Relaxed point defects in SnZnLi3CuSiHgS8 (P1)

Each is one defect in a periodic cell, named by the atoms that it adds and removes. Nearby atoms may have rearranged, and its site needn't be the most stable one. Unless it was free, the lattice is the bulk crystal's, which may come from another functional.

One S vacancy (Cu4Hg4Li12S31Si4Sn4Zn4), loosely relaxed in r2SCAN:
63
Lattice="7.6789 6.7682 6.3175 -7.685 6.7712 -6.3131 -7.688 -6.7641 6.3244" pbc="T T T"
S -7.694 5.383 -3.893
Li -9.753 4.453 -3.158
Li -5.622 4.469 -3.182
S -3.735 1.158 -1.05
S -3.759 7.898 -1.089
S -7.792 1.088 -0.849
S -5.712 4.572 -0.762
S -9.694 4.436 -0.716
S -2.025 11.233 -0.723
S -1.903 4.545 -0.539
Cu -9.68 2.185 -0.057
Li -5.703 2.219 -0.126
Zn -3.829 5.789 -0.055
Cu -2.027 2.303 0.017
Cu -2.066 9.023 0.018
Sn -0.043 12.406 0.043
Sn -7.722 5.626 0.055
Sn -0.045 5.882 0.431
S -11.511 -0.86 2.32
S -3.838 -0.854 2.323
S -9.827 2.203 2.26
S -5.5 2.212 2.348
S -2.123 2.214 2.337
S -3.867 5.948 2.314
S -2.116 8.931 2.326
S -7.695 -1.361 2.42
S 2.163 2.202 2.398
S -7.698 5.431 2.439
S 2.099 8.892 2.444
Hg -0.038 7.165 2.941
Si -11.493 1.127 3.075
Si -3.817 1.13 3.085
Li -5.637 4.516 3.149
Si -3.823 7.934 3.092
Hg 0.014 0.998 3.249
Hg -7.668 1.056 3.214
Li -9.735 4.473 3.175
Li -2.222 4.458 3.197
Li 2.191 4.485 3.158
Li -9.731 -2.232 3.311
Li -5.643 -2.181 3.321
S -3.779 1.12 5.247
S -3.802 7.906 5.255
S 1.965 4.571 5.523
S -2.016 4.424 5.575
S -5.717 4.582 5.558
S -7.747 1.323 5.702
S -7.759 -5.556 5.775
S -5.822 -2.092 5.784
S -0.073 1.203 5.788
Li -5.66 -4.467 6.288
Zn -3.834 -0.984 6.293
Cu -2.071 2.231 6.339
Li -5.626 2.29 6.33
Li 2.068 2.266 6.312
Zn -3.841 5.797 6.271
Zn 3.848 5.812 6.27
Sn -0.048 5.605 6.36
S -3.797 -0.834 8.661
S -2.173 2.266 8.655
S 2.163 2.278 8.765
Si -3.837 1.158 9.426
Hg -0.016 1.102 9.529

One S vacancy (Cu4Hg4Li12S31Si4Sn4Zn4, charge -2), relaxed in r2SCAN:
63
Lattice="7.6789 6.7682 6.3175 -7.685 6.7712 -6.3131 -7.688 -6.7641 6.3244" pbc="T T T"
S -7.694 5.416 -3.884
Li -9.756 4.455 -3.151
Li -5.619 4.473 -3.164
S -3.799 7.919 -1.069
S -2.096 4.439 -0.863
S -5.729 4.585 -0.751
S -9.692 4.458 -0.717
S -1.996 11.192 -0.717
S -7.728 1.309 -0.345
Zn -3.803 5.766 -0.099
Cu -9.764 2.255 0.011
Li -5.588 2.263 -0.023
Cu -2.058 2.307 -0.024
Cu -2.017 8.963 0.027
Sn -0.035 12.401 0.046
Sn -7.73 5.622 0.063
Sn -0.048 5.419 0.375
S -11.603 -0.77 2.289
S -3.763 -0.781 2.292
S -9.864 2.239 2.343
S -2.116 2.319 2.315
S -3.792 5.93 2.29
S -2.127 8.975 2.332
S -7.699 -1.424 2.426
S -5.503 2.23 2.43
S 2.125 2.324 2.419
S 2.124 8.949 2.441
S -7.703 5.413 2.451
Li -9.822 -2.234 3.109
Li -5.566 -2.211 3.114
Si -11.549 1.205 3.101
Si -3.787 1.2 3.09
Li -5.591 4.543 3.148
Si -3.782 7.934 3.053
Hg -0.008 1.069 3.191
Li -9.792 4.514 3.174
Li -1.917 4.674 3.18
Li 1.928 4.706 3.177
Hg -0.018 6.858 3.23
Hg -7.7 0.954 3.332
S -3.747 1.153 5.248
S -3.78 7.894 5.23
S 3.941 7.868 5.225
S -5.656 -2.199 5.459
S -1.979 4.479 5.602
S -5.72 4.555 5.565
S 1.951 4.58 5.581
S -7.754 -5.552 5.794
S -7.767 1.081 5.807
S -0.073 1.194 5.76
Zn -3.875 -0.999 6.219
Zn -3.841 5.803 6.244
Zn 3.862 5.784 6.245
Li -5.602 -4.435 6.26
Li -5.704 2.206 6.338
Cu -2.04 2.273 6.322
Li 2.031 2.27 6.296
Sn -0.031 5.756 6.386
S -3.871 -0.84 8.607
S -2.154 2.218 8.626
S 2.155 2.204 8.715
Si -3.867 1.161 9.378
Hg -0.016 1.115 9.538

One S vacancy (Cu4Hg4Li12S31Si4Sn4Zn4, charge -1, atomic moments summing to 0.7 μB), loosely relaxed in r2SCAN:
63
Lattice="7.6789 6.7682 6.3175 -7.685 6.7712 -6.3131 -7.688 -6.7641 6.3244" pbc="T T T"
S -7.694 5.399 -3.885
Li -9.753 4.442 -3.159
Li -5.62 4.464 -3.178
S -3.775 7.906 -1.075
S -5.729 4.575 -0.76
S -9.686 4.443 -0.719
S -2.015 4.482 -0.712
S -2.012 11.212 -0.718
S -7.766 1.187 -0.628
Li -5.655 2.236 -0.083
Zn -3.83 5.772 -0.076
Cu -9.715 2.214 -0.011
Cu -2.046 2.3 -0.005
Cu -2.046 8.998 0.034
Sn -0.04 12.403 0.046
Sn -7.727 5.628 0.066
Sn -0.048 5.664 0.397
S -11.558 -0.813 2.304
S -3.8 -0.818 2.308
S -9.84 2.219 2.307
S -2.12 2.27 2.329
S -3.84 5.935 2.303
S -2.113 8.939 2.34
S -7.696 -1.377 2.445
S -5.506 2.217 2.381
S 2.145 2.269 2.415
S 2.109 8.914 2.45
S -7.699 5.422 2.451
Si -11.521 1.166 3.092
Si -3.803 1.165 3.086
Hg -0.013 6.978 3.075
Si -3.803 7.931 3.072
Li -9.781 -2.232 3.213
Li -5.6 -2.198 3.226
Hg 0.003 1.032 3.223
Li -9.762 4.494 3.178
Li -5.616 4.525 3.152
Li -2.06 4.575 3.182
Li 2.05 4.606 3.162
Hg -7.677 1.026 3.289
S -3.765 1.137 5.246
S -3.798 7.904 5.244
S 3.941 7.895 5.247
S -5.726 -2.152 5.616
S -1.995 4.453 5.589
S -5.718 4.567 5.565
S 1.951 4.577 5.554
S -7.759 -5.559 5.786
S -7.753 1.215 5.768
S -0.072 1.198 5.773
Li -5.637 -4.455 6.279
Zn -3.841 -0.994 6.254
Li -5.655 2.255 6.348
Cu -2.057 2.252 6.333
Li 2.053 2.268 6.305
Zn -3.84 5.804 6.254
Zn 3.854 5.798 6.257
Sn -0.042 5.673 6.394
S -3.827 -0.838 8.634
S -2.163 2.244 8.645
S 2.161 2.245 8.741
Si -3.852 1.158 9.402
Hg -0.013 1.11 9.531

One S vacancy (Cu4Hg4Li12S31Si4Sn4Zn4, charge +2), loosely relaxed in r2SCAN:
63
Lattice="7.6789 6.7682 6.3175 -7.685 6.7712 -6.3131 -7.688 -6.7641 6.3244" pbc="T T T"
S -7.668 5.353 -3.863
Li -9.787 4.477 -3.145
Li -5.622 4.473 -3.066
S -3.685 7.859 -1.048
S -2.012 4.442 -0.752
S -9.676 4.451 -0.711
S -5.711 4.555 -0.709
S -2.005 11.209 -0.693
S -7.726 1.189 -0.554
Li -5.622 2.236 -0.058
Cu -9.681 2.259 -0.03
Cu -2.088 2.256 -0.028
Zn -3.833 5.708 0.019
Cu -2.022 9.022 0.045
Sn -7.708 5.604 0.116
Sn -0.049 5.62 0.062
Sn -0.032 12.384 0.067
S -11.635 -0.8 2.268
S -3.858 -0.815 2.313
S -9.859 2.252 2.283
S -2.238 2.28 2.275
S -3.851 5.919 2.338
S -2.147 8.989 2.324
S -7.769 -1.37 2.436
S -5.551 2.282 2.384
S -0.058 5.375 2.434
S 2.169 8.983 2.418
S -7.71 5.406 2.491
Si -3.888 1.164 3.078
Si -3.806 7.898 3.095
Li -9.823 -2.319 3.151
Li -5.648 -2.203 3.153
Li -9.769 4.54 3.241
Li -2.106 4.522 3.208
Li -5.635 4.568 3.212
Li 2.037 4.892 3.248
Hg -0.002 7.823 3.213
Hg -0.559 0.8 3.348
Si -10.973 0.859 3.26
Hg -7.47 0.971 3.3
S -3.772 1.143 5.232
S 3.915 7.867 5.236
S -3.711 7.876 5.253
S -5.713 -2.153 5.567
S -1.985 4.408 5.6
S 1.979 4.536 5.572
S -5.714 4.555 5.606
Li -5.691 -4.496 5.694
S -7.755 1.206 5.791
S -0.044 1.176 5.763
S -7.777 -5.564 5.853
Zn -3.801 5.753 6.157
Zn -3.815 -0.962 6.252
Cu -2.039 2.218 6.329
Li -5.626 2.25 6.328
Zn 3.854 5.781 6.275
Li 2.037 2.274 6.364
Sn -0.032 5.626 6.365
S -3.803 -0.841 8.606
S -2.152 2.219 8.628
S 2.153 2.219 8.801
Si -3.818 1.131 9.405
Hg -0.061 1.053 9.584

One S vacancy (Cu4Hg4Li12S31Si4Sn4Zn4, charge +1, atomic moments summing to 0.6 μB), loosely relaxed in r2SCAN:
63
Lattice="7.6789 6.7682 6.3175 -7.685 6.7712 -6.3131 -7.688 -6.7641 6.3244" pbc="T T T"
S -7.695 5.359 -3.883
Li -5.564 4.62 -3.22
Li -9.773 4.536 -3.074
S -5.741 4.581 -0.799
S -9.719 4.402 -0.661
S -1.983 4.417 -0.743
S -2.025 11.248 -0.716
S -7.88 1.191 -0.479
Li -5.722 2.225 -0.089
Cu -2.079 2.215 -0.01
Sn -7.761 5.591 0.115
Sn -0.044 5.624 0.124
Sn -0.028 12.406 0.061
Cu -9.967 2.167 0.218
Zn -3.855 5.18 0.285
Cu -1.658 9.305 0.316
Si -11.412 1.329 2.005
S -11.469 -0.769 2.174
S -3.82 -0.835 2.325
S -2.128 2.228 2.299
S -7.668 -1.437 2.439
S -5.468 2.245 2.356
S 2.133 2.263 2.42
S -3.808 5.847 2.433
S 2.158 9.033 2.418
S -9.633 2.308 2.532
S -7.678 5.403 2.484
S -0.003 5.414 2.492
S -2.142 9.005 2.465
Si -3.793 1.151 3.075
Li 2.103 4.576 3.144
Si -3.839 7.888 3.086
Li -9.771 -2.204 3.153
Li -5.578 -2.25 3.171
Hg -7.485 0.954 3.22
Hg -0.025 1.006 3.214
Li -2.008 4.448 3.222
Li -5.645 4.493 3.218
Li -9.781 4.613 3.194
Hg 0.076 7.832 3.311
S -3.788 1.139 5.238
S -3.855 7.824 5.238
S 3.872 7.9 5.244
S 1.978 4.588 5.55
S -5.742 -2.166 5.565
S -1.966 4.365 5.584
S -5.766 4.479 5.571
S -7.779 -5.571 5.764
S -0.083 1.129 5.779
S -7.866 1.159 5.76
Zn -3.839 5.64 6.162
Li -5.708 -4.459 6.278
Zn -3.841 -0.966 6.252
Li -5.719 2.185 6.306
Cu -2.049 2.183 6.336
Zn 3.837 5.813 6.298
Li 1.873 2.356 6.366
Sn -0.05 5.614 6.383
S -3.841 -0.801 8.613
S -2.167 2.266 8.643
S 2.165 2.202 8.711
Si -3.834 1.166 9.406
Hg -0.051 1.077 9.528

One S vacancy (Cu4Hg4Li12S31Si4Sn4Zn4), relaxed in HSE06:
63
Lattice="7.6789 6.7682 6.3175 -7.685 6.7712 -6.3131 -7.688 -6.7641 6.3244" pbc="T T T"
S -7.693 5.39 -3.902
Li -9.746 4.451 -3.162
Li -5.631 4.463 -3.181
S -3.758 1.166 -1.056
S -3.778 7.906 -1.096
S -7.765 1.04 -0.885
S -5.727 4.56 -0.761
S -9.672 4.46 -0.725
S -2.01 11.259 -0.733
S -1.881 4.579 -0.534
Cu -9.666 2.179 -0.063
Li -5.716 2.213 -0.131
Zn -3.838 5.794 -0.053
Cu -2.019 2.301 0.018
Cu -2.059 9.027 0.025
Sn -0.038 12.405 0.041
Sn -7.716 5.629 0.056
Sn -0.035 5.889 0.43
S -11.516 -0.858 2.336
S -3.843 -0.854 2.338
S -9.828 2.202 2.282
S -5.502 2.21 2.342
S -3.873 5.945 2.329
S -7.693 -1.346 2.404
S -2.125 2.206 2.361
S 2.161 2.199 2.399
S -7.697 5.442 2.431
S -2.126 8.92 2.353
S 2.109 8.888 2.442
Hg -0.033 7.187 2.916
Si -11.496 1.129 3.079
Si -3.825 1.131 3.088
Si -3.835 7.931 3.098
Hg 0.017 0.999 3.24
Hg -7.665 1.063 3.204
Li -2.241 4.45 3.203
Li -9.729 4.483 3.17
Li -5.648 4.515 3.151
Li 2.212 4.47 3.174
Li -9.721 -2.221 3.312
Li -5.653 -2.182 3.322
S -3.805 1.13 5.239
S -3.823 7.914 5.252
S 1.96 4.552 5.53
S -2.006 4.446 5.569
S -5.73 4.573 5.56
S -7.727 1.302 5.694
S -7.734 -5.581 5.76
S -5.838 -2.098 5.791
S -0.049 1.181 5.77
Li -5.666 -4.468 6.293
Zn -3.836 -0.981 6.288
Cu -2.068 2.228 6.344
Li -5.634 2.29 6.337
Li 2.063 2.258 6.318
Zn -3.849 5.802 6.273
Zn 3.843 5.816 6.273
Sn -0.041 5.598 6.351
S -3.803 -0.833 8.669
S -2.165 2.263 8.686
S 2.156 2.276 8.765
Si -3.836 1.157 9.43
Hg -0.01 1.1 9.522

One S vacancy (Cu4Hg4Li12S31Si4Sn4Zn4, charge -1, atomic moments summing to 0.7 μB), relaxed in HSE06:
63
Lattice="7.6789 6.7682 6.3175 -7.685 6.7712 -6.3131 -7.688 -6.7641 6.3244" pbc="T T T"
S -7.694 5.408 -3.896
Li -9.746 4.444 -3.159
Li -5.63 4.462 -3.174
S -3.799 7.914 -1.081
S -5.738 4.563 -0.756
S -9.675 4.467 -0.724
S -1.992 4.505 -0.721
S -1.995 11.232 -0.729
S -7.74 1.159 -0.644
Li -5.662 2.23 -0.076
Zn -3.829 5.775 -0.077
Cu -9.706 2.209 -0.01
Cu -2.044 2.299 -0.007
Cu -2.038 8.993 0.042
Sn -0.035 12.399 0.045
Sn -7.722 5.626 0.063
Sn -0.038 5.654 0.382
S -11.565 -0.809 2.319
S -3.801 -0.814 2.322
S -9.836 2.216 2.335
S -3.839 5.937 2.316
S -7.696 -1.374 2.438
S -5.512 2.215 2.384
S -2.123 2.266 2.352
S 2.145 2.268 2.415
S -7.699 5.434 2.442
S -2.123 8.933 2.366
S 2.122 8.915 2.446
Si -11.523 1.171 3.096
Si -3.81 1.168 3.092
Hg -0.009 7.005 3.065
Si -3.814 7.933 3.078
Li -9.778 -2.226 3.208
Li -5.605 -2.201 3.219
Hg 0.007 1.036 3.211
Li -9.759 4.504 3.171
Li -5.623 4.526 3.153
Li -2.063 4.579 3.186
Li 2.055 4.603 3.175
Hg -7.674 1.021 3.286
S -3.786 1.146 5.241
S -3.815 7.908 5.239
S 3.918 7.898 5.24
S -5.741 -2.171 5.607
S -1.982 4.483 5.584
S -5.733 4.554 5.566
S 1.941 4.567 5.56
S -7.733 -5.583 5.771
S -7.733 1.183 5.765
S -0.05 1.177 5.757
Zn -3.857 -0.993 6.249
Li -5.638 -4.46 6.281
Cu -2.052 2.254 6.333
Li 2.045 2.265 6.307
Zn -3.85 5.806 6.257
Zn 3.85 5.798 6.258
Li -5.665 2.247 6.352
Sn -0.035 5.674 6.393
S -3.838 -0.834 8.641
S -2.152 2.239 8.668
S 2.152 2.24 8.737
Si -3.847 1.161 9.405
Hg -0.007 1.109 9.527

One S vacancy (Cu4Hg4Li12S31Si4Sn4Zn4, charge -2), relaxed in HSE06:
63
Lattice="7.6789 6.7682 6.3175 -7.685 6.7712 -6.3131 -7.688 -6.7641 6.3244" pbc="T T T"
S -7.693 5.426 -3.893
Li -9.752 4.462 -3.152
Li -5.625 4.474 -3.16
S -3.822 7.924 -1.075
S -2.081 4.454 -0.882
S -9.678 4.484 -0.725
S -5.74 4.573 -0.749
S -1.977 11.213 -0.731
S -7.707 1.291 -0.346
Zn -3.802 5.767 -0.1
Cu -9.762 2.25 0.014
Li -5.594 2.26 -0.016
Cu -2.06 2.308 -0.027
Cu -2.004 8.953 0.035
Sn -0.03 12.399 0.046
Sn -7.723 5.625 0.069
Sn -0.043 5.395 0.361
S -11.609 -0.765 2.302
S -3.765 -0.774 2.302
S -2.114 2.315 2.343
S -3.792 5.934 2.302
S -7.698 -1.418 2.429
S -9.855 2.232 2.376
S -5.51 2.227 2.437
S 2.124 2.322 2.418
S -7.701 5.424 2.449
S -2.144 8.98 2.357
S 2.146 8.962 2.431
Li -9.82 -2.231 3.099
Li -5.568 -2.214 3.105
Si -11.552 1.209 3.104
Si -3.793 1.204 3.095
Li -5.595 4.544 3.148
Si -3.798 7.937 3.054
Hg -0.002 1.073 3.18
Li -9.79 4.522 3.165
Li -1.912 4.684 3.181
Li 1.922 4.707 3.187
Hg -0.013 6.878 3.224
Hg -7.692 0.946 3.344
S -3.766 1.16 5.243
S -3.804 7.901 5.22
S 3.918 7.872 5.215
S -5.664 -2.222 5.441
S -5.735 4.543 5.567
S -1.968 4.507 5.597
S 1.939 4.576 5.587
S -0.049 1.172 5.741
S -7.73 -5.58 5.779
S -7.745 1.039 5.815
Zn -3.89 -0.999 6.215
Zn -3.849 5.807 6.243
Zn 3.86 5.785 6.243
Li -5.606 -4.44 6.261
Li -5.715 2.196 6.34
Cu -2.034 2.274 6.323
Li 2.024 2.27 6.296
Sn -0.027 5.749 6.39
S -3.884 -0.834 8.616
S -2.138 2.209 8.65
S 2.141 2.2 8.708
Si -3.861 1.165 9.379
Hg -0.009 1.109 9.532

One S vacancy (Cu4Hg4Li12S31Si4Sn4Zn4, charge +2), loosely relaxed in HSE06:
63
Lattice="7.6789 6.7682 6.3175 -7.685 6.7712 -6.3131 -7.688 -6.7641 6.3244" pbc="T T T"
S -7.699 5.343 -3.892
Li -9.794 4.543 -3.158
Li -5.591 4.577 -3.159
S -3.795 7.893 -1.07
S -5.728 4.55 -0.762
S -2.023 4.384 -0.706
S -9.685 4.482 -0.744
S -2.005 11.219 -0.742
S -7.741 1.185 -0.442
Zn -3.869 5.798 -0.058
Cu -2.025 2.124 0.013
Cu -9.771 2.29 0.017
Li -5.615 2.276 0.004
Cu -2.059 9.006 -0.034
Sn -0.035 12.352 0.05
Sn -7.713 5.6 0.058
S -11.506 -0.828 2.329
S -3.866 -0.834 2.329
S -2.103 2.195 2.34
S -9.912 2.305 2.343
S -3.72 5.905 2.316
S -2.148 8.993 2.316
S 2.133 2.194 2.409
S -5.434 2.314 2.408
S -7.702 5.363 2.419
S 2.179 9.007 2.396
S -7.695 -1.242 2.62
Li -9.83 -2.346 3.135
Li -5.56 -2.326 3.147
Si -11.535 1.136 3.11
Si -3.794 1.133 3.094
Hg -7.675 1.459 3.054
Si -3.799 7.869 3.118
Hg 0.011 0.954 3.244
Li -9.794 4.588 3.174
Li -5.595 4.623 3.163
Li -2.271 4.34 3.345
Li 2.239 4.377 3.323
Hg 0 8.377 3.394
S -3.797 1.136 5.239
S -3.762 7.874 5.255
S 3.862 7.88 5.259
Sn -7.739 -1.128 5.374
S -5.709 -2.275 5.614
S -5.726 4.531 5.558
S -7.747 1.185 5.724
S -1.977 4.444 5.705
S 1.925 4.545 5.668
S -7.724 -5.636 5.755
S -0.051 1.157 5.764
Li -5.655 -4.62 6.302
Zn -3.809 -0.95 6.263
Li -5.635 2.238 6.275
Li 2.03 2.207 6.319
Zn -3.874 5.78 6.289
Zn 3.865 5.78 6.289
Cu -2.053 2.183 6.355
Sn -0.038 5.629 6.478
S -3.956 -0.857 8.637
S -2.158 2.144 8.676
S 2.182 2.143 8.73
Si -3.843 1.103 9.446
Hg 0.011 0.979 9.546
